Relaxed point defects in Co2ScGa (Fm-3m)

Each is one defect in a periodic cell, named by the atoms that it adds and removes. Nearby atoms may have rearranged, and its site needn't be the most stable one. Unless it was free, the lattice is the bulk crystal's, which may come from another functional.

One Co vacancy (Co31Ga16Sc16, net moment 0.1 μB), relaxed in r2SCAN:
63
Lattice="6.0103 -6.0103 5.8781 6.0103 6.0103 5.8781 -6.0103 6.0103 5.8781" pbc="T T T"
Ga 3.008 -3.003 2.943
Sc 2.908 0.097 2.872
Sc 0.097 2.908 2.872
Ga -3.003 3.008 2.943
Ga 3.068 3.068 3.001
Co 1.509 -1.481 4.392
Co -1.481 1.509 4.392
Co 4.486 1.496 4.392
Co 1.496 4.486 4.392
Co 1.503 1.503 4.48
Co 4.556 4.556 4.462
Ga 5.948 -2.942 5.816
Ga -2.942 5.948 5.816
Sc 2.999 -2.996 5.867
Ga 3.014 -0.009 5.873
Sc -2.996 2.999 5.867
Ga -0.009 3.014 5.873
Sc 3.017 3.017 5.892
Co 7.513 -1.463 7.348
Co 1.503 1.503 7.348
Co 4.511 1.503 7.348
Co 7.513 1.503 7.348
Co 1.503 4.511 7.348
Co 4.535 4.535 7.339
Co 7.513 4.468 7.348
Co -1.463 7.513 7.348
Co 1.503 7.513 7.348
Co 4.468 7.513 7.348
Co 4.535 -1.53 7.356
Co -1.53 4.535 7.356
Sc 3.017 -0.012 8.803
Ga 6.008 -0.002 8.822
Sc 9.024 0.006 8.828
Sc -0.012 3.017 8.803
Ga 3.014 3.014 8.823
Sc 6.002 2.999 8.828
Ga -0.002 6.008 8.822
Sc 2.999 6.002 8.828
Sc 0.006 9.024 8.828
Ga 5.948 5.948 8.879
Co 4.556 -1.551 10.233
Co 1.503 1.503 10.215
Co -1.551 4.556 10.233
Co 1.496 -1.481 10.303
Co -1.481 1.496 10.303
Co 4.486 1.509 10.303
Co 7.513 1.503 10.287
Co 1.509 4.486 10.303
Co 4.459 4.459 10.34
Co 1.503 7.513 10.287
Sc 6.016 -0.009 11.745
Sc -0.009 6.016 11.745
Ga 9.018 -0.003 11.752
Sc 0.097 0.097 11.823
Sc 2.908 2.908 11.823
Ga 6.008 3.008 11.752
Ga 3.008 6.008 11.752
Sc 5.998 5.998 11.77
Ga -0.003 9.018 11.752
Co 4.481 4.481 13.217
Co 7.513 4.505 13.226
Co 4.505 7.513 13.226
Ga 6.001 6.001 14.701
